Relaxed structures from a DFT study of these cases:
- (cyclopentadienyl)tris(dimethylamido)hafnium adsorbed on a full inhibitor layer of octylphosphonic acid (bound by OctPO3H2 → PC8H18O3* + ½ H2; 5.4 per nm²) on bare W(110)
- the reaction [C8H18O3P]H* + HfCp(NMe2)3 → [C8H18O3P]Hf(C5H5)(NMe2)2* + HNMe2 (HfCp(NMe2)3 = (cyclopentadienyl)tris(dimethylamido)hafnium) at a full inhibitor layer of octylphosphonic acid (bound by OctPO3H2 → PC8H18O3* + ½ H2; 5.4 per nm²) on bare W(110)
- the reaction HfCp(NMe2)3 → C11H22HfN3* + H* (by C-H scission; HfCp(NMe2)3 = (cyclopentadienyl)tris(dimethylamido)hafnium) at a full inhibitor layer of octylphosphonic acid (bound by OctPO3H2 → PC8H18O3* + ½ H2; 5.4 per nm²) on bare W(110)
- the reaction HfCp(NMe2)3 → Hf(C5H5)(NMe2)2* + NMe2* (HfCp(NMe2)3 = (cyclopentadienyl)tris(dimethylamido)hafnium) at a full inhibitor layer of octylphosphonic acid (bound by OctPO3H2 → PC8H18O3* + ½ H2; 5.4 per nm²) on bare W(110)
- (cyclopentadienyl)tris(dimethylamido)hafnium adsorbed on a full inhibitor layer of octylphosphonic acid (bound by OctPO3H2 → PC8H18O3* + ½ H2; 5.4 per nm²), less one molecule per cell, on bare W(110)
- the reaction [C8H17O3P]H* + HfCp(NMe2)3 → [C8H17O3P]Hf(C5H5)(NMe2)2* + HNMe2 (HfCp(NMe2)3 = (cyclopentadienyl)tris(dimethylamido)hafnium) at a full inhibitor layer of octylphosphonic acid (bound by OctPO3H2 → PC8H18O3* + ½ H2; 5.4 per nm²), less one molecule per cell, on bare W(110)
- the reaction HfCp(NMe2)3 → C11H22HfN3* + H* (by C-H scission; HfCp(NMe2)3 = (cyclopentadienyl)tris(dimethylamido)hafnium) at a full inhibitor layer of octylphosphonic acid (bound by OctPO3H2 → PC8H18O3* + ½ H2; 5.4 per nm²), less one molecule per cell, on bare W(110)
- the reaction HfCp(NMe2)3 → Hf(C5H5)(NMe2)2* + NMe2* (HfCp(NMe2)3 = (cyclopentadienyl)tris(dimethylamido)hafnium) at a full inhibitor layer of octylphosphonic acid (bound by OctPO3H2 → PC8H18O3* + ½ H2; 5.4 per nm²), less one molecule per cell, on bare W(110)

They can include metastable forms and reference structures, such as a clean host or a free molecule. Learned potentials proposed many of the starting structures, and made any amorphous part.

A slab (C64H144O24P8W84), relaxed in r2SCAN+rVV10 with the first 42 atoms held:
324
Lattice="12.9382 0 0 -5.9863 11.47 0 0 0 35" pbc="T T F"
W 3.862 0.273 6
W 11.586 0.819 6
W 6.373 1.365 6
W 1.159 1.912 6
W 8.883 2.458 6
W 3.669 3.004 6
W -1.545 3.55 6
W 6.179 4.096 6
W 0.965 4.643 6
W 8.69 5.189 6
W 3.476 5.735 6
W -1.738 6.281 6
W 5.986 6.827 6
W 0.772 7.374 6
W 8.497 7.92 6
W 3.283 8.466 6
W -1.931 9.012 6
W 5.793 9.558 6
W 0.579 10.104 6
W -4.635 10.651 6
W 3.09 11.197 6
W 0 0 8.235
W 7.724 0.546 8.235
W 2.51 1.092 8.235
W 10.235 1.639 8.235
W 5.021 2.185 8.235
W -0.193 2.731 8.235
W 7.531 3.277 8.235
W 2.317 3.823 8.235
W 10.042 4.37 8.235
W 4.828 4.916 8.235
W -0.386 5.462 8.235
W 7.338 6.008 8.235
W 2.124 6.554 8.235
W -3.09 7.101 8.235
W 4.635 7.647 8.235
W -0.579 8.193 8.235
W 7.145 8.739 8.235
W 1.931 9.285 8.235
W -3.283 9.832 8.235
W 4.441 10.378 8.235
W -0.772 10.924 8.235
W 3.855 0.265 10.481
W 11.593 0.825 10.47
W 6.366 1.359 10.474
W 1.16 1.911 10.488
W 8.882 2.458 10.462
W 3.665 2.999 10.455
W -1.544 3.552 10.453
W 6.18 4.092 10.456
W 0.967 4.645 10.459
W 8.687 5.19 10.467
W 3.473 5.749 10.473
W -1.743 6.288 10.47
W 5.983 6.82 10.462
W 0.783 7.374 10.473
W 8.491 7.922 10.467
W 3.29 8.469 10.466
W -1.938 9.009 10.479
W 5.796 9.562 10.473
W 0.57 10.095 10.461
W -4.619 10.669 10.468
W 3.092 11.192 10.46
W 7.703 0.532 12.622
W 10.223 1.66 12.609
W 2.346 3.879 12.641
W 10.058 4.356 12.64
W 4.84 4.885 12.597
W -0.381 5.466 12.602
W 7.149 8.741 12.556
W 1.931 9.282 12.625
W 12.923 0.007 12.694
W 2.486 1.115 12.701
W 5.047 2.162 12.684
W -0.178 2.742 12.693
W 7.556 3.279 12.658
W 7.329 6.017 12.699
W 2.135 6.592 12.695
W -3.103 7.063 12.682
W 4.673 7.641 12.678
W -0.575 8.191 12.667
W -3.319 9.833 12.73
W 4.433 10.383 12.687
W -0.809 10.866 12.678
O 12.805 0.019 14.8
O 5.317 2.005 14.754
O 0.072 2.837 14.79
O 7.734 3.226 14.761
O 2.373 3.953 14.799
O -2.945 6.851 14.797
O -0.696 7.96 14.838
O 2.001 9.433 14.831
O -3.62 9.601 14.825
O 4.412 10.611 14.822
O -0.707 10.953 14.841
O 7.52 0.503 14.91
O 2.269 1.442 14.872
O 9.897 1.75 14.914
O 10.106 4.194 14.913
O 4.829 4.865 14.885
O -0.632 5.497 14.879
O 7.079 5.998 14.883
O 4.928 7.428 14.871
H 9.309 0.97 15.036
H -1.083 4.637 15.059
H 3.866 4.69 15.104
H 1.831 10.404 15.072
O 2.179 6.972 15.173
P 6.023 0.765 15.289
P 1.534 2.751 15.269
P 9.129 3.127 15.331
P 5.654 6.159 15.347
P -1.531 6.773 15.313
H 5.745 8.614 15.442
P 5.736 10.768 15.566
H 2.144 0.472 15.878
P 2.043 8.259 15.911
H -1.326 10.18 15.887
O 6.234 9.325 15.969
H -0.012 8.447 16.076
P -3.387 9.863 16.282
O -1.868 9.755 16.651
O -3.87 11.28 16.692
O 0.737 8.483 16.753
H 11.582 1.217 16.902
H 4.228 8.531 16.865
C 11.433 0.158 17.131
C 5.877 0.951 17.072
C 1.403 2.847 17.056
C 8.868 2.932 17.097
C 5.513 6.242 17.138
C -1.614 6.672 17.106
H 8.687 1.859 17.228
H 0.961 3.834 17.224
H -3.98 7.738 17.185
C 3.212 8.724 17.187
H 3.102 9.813 17.24
H 4.802 0.857 17.257
H 6.121 2.001 17.264
H 7.913 3.419 17.292
H -2.578 6.196 17.303
H 4.435 6.169 17.325
H 10.374 0.035 17.384
H 0.655 2.11 17.366
H 5.796 7.27 17.389
H -1.719 7.711 17.418
H 3.488 3.276 17.486
H 0.47 6.183 17.527
C -4.144 8.773 17.49
H 7.722 8.947 17.463
H 0.433 10.462 17.807
H 7.719 0.17 17.905
H 2.972 1.643 17.886
C 2.66 2.689 17.903
H 10.903 3.071 17.853
H 6.011 4.255 17.851
H 7.341 5.417 17.924
C 6.635 0.039 18.026
H -0.678 4.934 17.991
C -0.521 6.016 17.954
H -5.561 11.306 18.007
C 9.893 3.406 18.114
H 9.92 4.499 18.121
C 6.261 5.298 18.073
C 6.332 11.18 18.29
H 6.185 10.11 18.462
H 3.03 7.049 18.564
C 2.922 8.14 18.571
H 1.883 8.341 18.841
H -2.459 9.018 18.818
C -3.548 9.107 18.861
H -3.74 10.165 19.073
C 2.374 3.118 19.337
H -0.412 7.682 19.292
H 4.888 8.563 19.348
H 12.119 1.535 19.425
H 2.282 4.21 19.376
C -0.606 6.603 19.362
C 6.234 0.355 19.461
H 9.613 1.813 19.527
C 9.506 2.904 19.499
C 5.886 5.646 19.515
H 5.156 0.171 19.561
C 12.064 0.452 19.594
H 6.373 1.429 19.649
H 1.387 2.73 19.631
H 6 6.73 19.639
C 3.841 8.748 19.62
H 3.716 9.838 19.602
H 8.439 3.1 19.657
H 4.816 5.442 19.659
H -1.645 6.512 19.711
H 9.089 7.218 19.875
H 11.047 0.247 19.953
C -4.029 8.288 20.049
H 4.397 2.989 20.08
H 1.357 6.178 20.156
H 7.825 8.4 20.191
H 1.137 0.332 20.341
H 0.875 9.961 20.346
H 3.429 1.558 20.375
C 3.391 2.656 20.366
C 0.307 6 20.419
H -1.567 3.397 20.461
H 0.178 4.912 20.453
H 7.751 5.146 20.468
C 0.983 11.039 20.534
H 2.06 11.255 20.481
C 10.296 3.526 20.638
H 6.531 3.886 20.606
C 6.679 4.973 20.628
C 0.127 0.051 20.669
H 10.122 4.611 20.655
H 7.084 10.428 20.761
C 3.589 8.24 21.031
H 3.769 7.158 21.072
H -2.198 8.646 21.094
H 2.532 8.385 21.288
C -3.273 8.76 21.286
H -3.44 9.839 21.403
H 3.058 4.268 21.744
H 0.116 7.68 21.749
C 3.053 3.169 21.758
C 0.017 6.586 21.796
H 5.518 8.819 21.794
C 0.465 11.374 21.926
C -0.147 0.659 22.034
H -0.133 1.755 21.959
H 10.141 1.855 21.976
H 2.02 2.884 22.002
C 9.929 2.931 21.99
C 6.282 5.526 21.994
H -1.036 6.394 22.045
H 6.386 6.619 21.967
H 4.265 10.023 22.017
H -0.6 11.11 21.983
H 6.499 0.992 22.07
H 8.847 3.021 22.142
C 4.459 8.943 22.064
H 5.215 5.33 22.167
H 11.778 0.389 22.355
H -3.425 6.99 22.507
H 5.016 2.926 22.602
C -3.604 8.07 22.598
H 1.946 6.299 22.716
H 1.862 0.465 22.786
H 8.265 8.184 22.827
H 3.94 1.582 22.916
C 3.979 2.677 22.859
H 0.838 4.959 22.947
C 0.895 6.055 22.919
H 1.174 9.603 22.924
H -1.193 3.522 22.987
H 8.158 5.151 22.978
H 2.275 10.966 23.017
C 0.841 0.205 23.097
C 1.212 10.692 23.061
C 10.661 3.573 23.159
H 10.418 4.644 23.203
C 7.089 4.993 23.169
H -5.171 10.58 23.164
H 6.955 3.907 23.258
H 4.469 7.381 23.544
H -1.705 8.524 23.489
C 4.246 8.454 23.489
C -2.767 8.633 23.742
H 3.187 8.559 23.757
H -2.947 9.713 23.821
H 3.674 4.367 24.143
C 3.636 3.274 24.217
H 0.501 7.711 24.223
H 6.154 9.13 24.213
C 0.495 6.615 24.277
H 0.625 1.893 24.403
H 10.57 1.858 24.442
H 6.85 6.746 24.375
C 0.657 11.052 24.433
H 6.642 0.673 24.538
C 0.567 0.799 24.471
C 10.333 2.927 24.497
H 2.596 3.029 24.463
C 6.714 5.664 24.485
H -0.544 6.332 24.486
C 5.098 9.204 24.505
H 4.849 10.272 24.456
H -0.393 10.74 24.488
H 9.252 2.991 24.67
H 5.645 5.512 24.675
H 12.475 0.57 24.765
H -2.85 6.899 24.997
H 5.598 3.02 25.093
C -3.029 7.977 25.088
H 2.564 0.474 25.246
C 4.555 2.798 25.331
H 2.426 6.473 25.254
H -4.09 8.083 25.347
C 1.392 6.156 25.417
C 1.526 0.287 25.535
H 4.479 1.717 25.471
H -0.775 3.478 25.519
H 1.393 5.067 25.501
H 8.59 5.318 25.51
H 1.451 9.339 25.506
C 1.444 10.431 25.578
H 2.485 10.766 25.561
C -1.856 3.562 25.66
H -2.09 4.626 25.745
C 7.521 5.171 25.677
H -4.574 10.678 25.667
H 7.361 4.106 25.855
C 4.924 8.697 25.93
H 5.203 7.644 26.005
H -1.101 8.424 25.971
C -2.162 8.549 26.202
H 4.321 3.277 26.284
H 3.884 8.786 26.253
H -2.346 9.618 26.329
H 1.064 6.564 26.376
H 1.357 0.764 26.502
H 10.832 3.091 26.612
H 7.251 5.704 26.591
H 5.542 9.258 26.635
H 1.023 10.695 26.55
H -2.356 8.059 27.158

A slab (C64H144O24P8W84), relaxed in r2SCAN+rVV10 with the first 42 atoms held:
324
Lattice="12.9382 0 0 -5.9863 11.47 0 0 0 35" pbc="T T F"
W 3.862 0.273 6
W 11.586 0.819 6
W 6.373 1.365 6
W 1.159 1.912 6
W 8.883 2.458 6
W 3.669 3.004 6
W -1.545 3.55 6
W 6.179 4.096 6
W 0.965 4.643 6
W 8.69 5.189 6
W 3.476 5.735 6
W -1.738 6.281 6
W 5.986 6.827 6
W 0.772 7.374 6
W 8.497 7.92 6
W 3.283 8.466 6
W -1.931 9.012 6
W 5.793 9.558 6
W 0.579 10.104 6
W -4.635 10.651 6
W 3.09 11.197 6
W 0 0 8.235
W 7.724 0.546 8.235
W 2.51 1.092 8.235
W 10.235 1.639 8.235
W 5.021 2.185 8.235
W -0.193 2.731 8.235
W 7.531 3.277 8.235
W 2.317 3.823 8.235
W 10.042 4.37 8.235
W 4.828 4.916 8.235
W -0.386 5.462 8.235
W 7.338 6.008 8.235
W 2.124 6.554 8.235
W -3.09 7.101 8.235
W 4.635 7.647 8.235
W -0.579 8.193 8.235
W 7.145 8.739 8.235
W 1.931 9.285 8.235
W -3.283 9.832 8.235
W 4.441 10.378 8.235
W -0.772 10.924 8.235
W 3.856 0.266 10.484
W 11.596 0.829 10.466
W 6.366 1.357 10.477
W 1.158 1.912 10.49
W 8.88 2.457 10.465
W 3.663 2.997 10.455
W -1.545 3.553 10.453
W 6.179 4.088 10.458
W 0.966 4.644 10.46
W 8.686 5.19 10.465
W 3.47 5.745 10.473
W -1.743 6.291 10.469
W 5.981 6.817 10.46
W 0.784 7.374 10.474
W 8.492 7.925 10.466
W 3.285 8.465 10.47
W -1.936 9.012 10.481
W 5.8 9.561 10.466
W 0.573 10.095 10.467
W -4.617 10.672 10.468
W 3.094 11.192 10.454
W 7.704 0.531 12.636
W 10.22 1.663 12.614
W 2.337 3.872 12.648
W 10.058 4.358 12.638
W 4.834 4.879 12.596
W -0.383 5.47 12.6
W 7.152 8.745 12.553
W 1.943 9.273 12.642
W 4.444 10.388 12.639
W 12.92 0.008 12.691
W 2.48 1.114 12.708
W 5.04 2.16 12.693
W -0.187 2.741 12.696
W 7.554 3.287 12.663
W 7.326 6.019 12.69
W 2.137 6.583 12.705
W -3.106 7.069 12.675
W 4.673 7.634 12.665
W -0.566 8.198 12.67
W -3.312 9.836 12.733
W -0.798 10.863 12.69
O 12.755 0.019 14.805
O 7.536 0.608 14.806
O 5.29 1.994 14.759
O 0.046 2.831 14.811
O 7.747 3.282 14.775
O 2.35 3.93 14.793
O -2.96 6.849 14.79
O -0.726 7.983 14.829
O -3.522 9.649 14.835
O 4.387 10.582 14.836
O -0.667 10.945 14.84
O 2.233 1.416 14.872
O 9.852 1.742 14.924
O 10.136 4.2 14.903
O 4.826 4.861 14.88
O -0.626 5.519 14.86
O 7.079 6.008 14.869
O 4.917 7.422 14.876
O 2.242 9.371 14.906
H 9.148 1.042 15.002
H 3.109 9.91 15.004
H -1.053 4.648 15.055
H 3.864 4.695 15.104
O 2.192 6.851 15.157
P 6.066 0.769 15.254
P 1.511 2.733 15.276
P 9.146 3.152 15.335
P 5.656 6.152 15.339
P -1.543 6.781 15.299
H 5.722 8.568 15.41
P 5.728 10.731 15.58
H 2.105 0.442 15.93
P 2.12 8.141 15.91
O 6.232 9.285 15.923
H 0.052 8.403 15.972
H -1.283 10.203 15.956
P -3.346 9.869 16.306
O 0.787 8.412 16.677
O -1.837 9.81 16.727
O -3.909 11.255 16.739
H -3.968 7.686 16.94
C 6.006 0.921 17.043
H 11.738 1.108 17.032
H 4.273 8.362 16.994
H 3.623 2.38 17.085
C 1.509 2.78 17.075
C 8.918 2.969 17.107
C 5.54 6.202 17.13
C -1.585 6.675 17.088
C 11.431 0.067 17.171
H 8.669 1.909 17.232
H 6.252 1.969 17.247
H 10.349 0.076 17.346
H 4.95 0.798 17.305
H 8.002 3.512 17.334
H 4.463 6.223 17.318
H -2.566 6.256 17.329
C 3.239 8.53 17.27
H 7.737 8.855 17.312
H 1.106 1.829 17.434
H 0.827 3.573 17.387
H 3.203 4.054 17.352
H 0.489 6.111 17.425
H 5.927 7.184 17.425
H -1.598 7.712 17.423
C -4.132 8.673 17.38
H 3.112 9.612 17.39
H 7.901 0.04 17.601
C 2.916 3.028 17.613
H 5.906 4.13 17.627
H 10.972 2.941 17.829
H -0.676 4.842 17.757
C -0.5 5.916 17.846
H 0.545 10.43 17.775
C 0.862 11.466 17.91
C 6.169 5.125 18.004
H 7.26 5.217 17.968
C 9.997 3.355 18.109
H 10.11 4.442 18.124
H -5.69 10.91 18.149
C 6.174 10.888 18.344
H 5.889 9.833 18.407
H 2.894 6.765 18.492
C 2.873 7.857 18.593
C -3.661 8.763 18.833
H 1.842 8.113 18.85
H -2.574 8.674 18.898
H 3.473 0.726 19.08
C 3.073 2.843 19.116
H -3.897 9.759 19.226
C -0.557 6.33 19.312
H 8.877 6.704 19.335
C 6.712 0.41 19.367
H 4.093 3.137 19.378
H 4.571 5.252 19.418
C 5.667 5.294 19.436
H -0.326 7.402 19.382
H 1.827 1.107 19.526
H 7.027 1.456 19.467
H 9.536 1.772 19.48
C 9.578 2.868 19.49
H 4.833 8.017 19.475
H 5.648 0.392 19.635
H 2.41 3.538 19.649
C 11.888 0.082 19.685
H 12.222 1.128 19.653
C 2.865 1.433 19.658
H 8.549 3.197 19.667
H -1.593 6.229 19.664
C 8.632 7.705 19.721
H 7.539 7.796 19.658
C 3.8 8.285 19.723
H 5.919 6.302 19.783
H 3.787 9.378 19.803
H 10.808 0.111 19.881
H 1.401 5.715 19.972
H 6.081 3.274 20.095
H 0.171 4.476 20.123
H 2.572 11.086 20.138
C 0.353 5.55 20.247
H 1.206 9.991 20.296
C 1.501 11.046 20.373
H -1.466 2.997 20.523
C 6.177 4.3 20.469
H 7.246 4.467 20.645
H -5.271 10.747 20.587
C 10.436 3.329 20.656
H 10.468 4.426 20.678
C 6.6 10.82 20.82
H 6.231 9.787 20.86
H 3.415 6.582 20.981
C 3.255 1.372 21.132
C 3.419 7.676 21.064
C -3.874 7.817 21.178
H -2.778 7.816 21.237
H -1.771 10.918 21.152
H 4.205 1.906 21.261
H 2.389 7.964 21.308
H -3.47 10.855 21.531
H 4.354 4.251 21.605
H -4.195 8.792 21.562
H 2.52 1.929 21.73
C 0.135 5.933 21.705
C -2.565 11.443 21.702
C 7.254 0.084 21.788
H 7.528 1.144 21.828
C 5.421 4.436 21.785
H 8.895 5.749 21.775
H 0.336 7.005 21.835
H 9.861 1.707 21.934
H 7.414 6.672 21.947
H 6.18 0.045 21.999
C 9.899 2.803 21.979
H -0.927 5.798 21.951
H 5.366 7.763 21.977
H 8.858 3.13 22.097
H 5.489 5.476 22.128
C 8.502 6.728 22.082
C 12.417 0.001 22.185
H -0.09 1.012 22.161
C 4.34 8.087 22.204
H 4.38 9.181 22.264
H 11.348 0.134 22.399
H 0.795 4.064 22.541
H 2.041 5.296 22.487
H 5.885 2.479 22.566
C 0.975 5.137 22.693
H 3.095 10.921 22.738
H 1.8 9.74 22.827
C 5.907 3.522 22.9
C 2.012 10.815 22.889
H -1.189 2.96 23.073
H 6.957 3.745 23.125
H -4.807 10.518 23.096
C 10.694 3.228 23.204
H -1.014 9.66 23.206
C -2.235 11.452 23.19
H 10.669 4.322 23.295
H 6.622 9.669 23.336
C 7.068 10.67 23.311
H 4.583 0.673 23.368
H 3.868 6.43 23.493
C 8.806 6.961 23.557
C 3.919 7.523 23.554
H -2.711 9.374 23.574
H 2.901 0.398 23.745
H -3.045 7.014 23.704
C -1.886 10.072 23.726
H 2.899 7.857 23.784
H 8.414 7.943 23.852
H 4.046 3.355 23.95
C 0.674 5.495 24.143
C 5.073 3.673 24.164
H 8.665 4.927 24.228
H 7.788 0.945 24.299
H -0.393 5.338 24.332
H 7.152 5.802 24.29
H 0.854 6.567 24.294
C 1.64 11.332 24.272
H 10.227 1.505 24.387
H 5.013 4.737 24.418
H 5.874 7.624 24.44
H 0.566 11.182 24.426
C 10.172 2.595 24.487
C 8.227 5.898 24.48
H 0.415 0.857 24.644
H 9.107 2.829 24.599
C 4.85 7.928 24.69
C 6.933 11.32 24.68
H 4.871 9.021 24.759
H -1.66 10.091 24.795
H 5.871 11.459 24.914
H 1.363 3.619 24.981
H 2.561 4.91 25.036
C 1.496 4.693 25.142
H 5.634 1.83 25.166
H 3.487 10.837 25.296
C 5.616 2.904 25.36
H 2.25 9.587 25.403
C 2.412 10.668 25.401
H -0.947 2.804 25.647
H 6.64 3.214 25.588
H -4.275 10.37 25.577
C 10.927 3.04 25.73
C -5.34 10.507 25.782
H -2.098 4.12 25.873
H 7.148 9.514 25.855
H 4.506 6.247 26.022
C 8.46 6.205 25.952
C 4.455 7.339 26.037
H 1.21 4.914 26.172
H 9.526 6.323 26.164
H 7.966 7.138 26.237
H 5.009 3.072 26.252
H 3.431 7.615 26.301
H 2.11 11.052 26.377
H 10.545 2.553 26.629
H 8.076 5.412 26.597
H 5.111 7.69 26.836
H -5.435 10.989 26.757
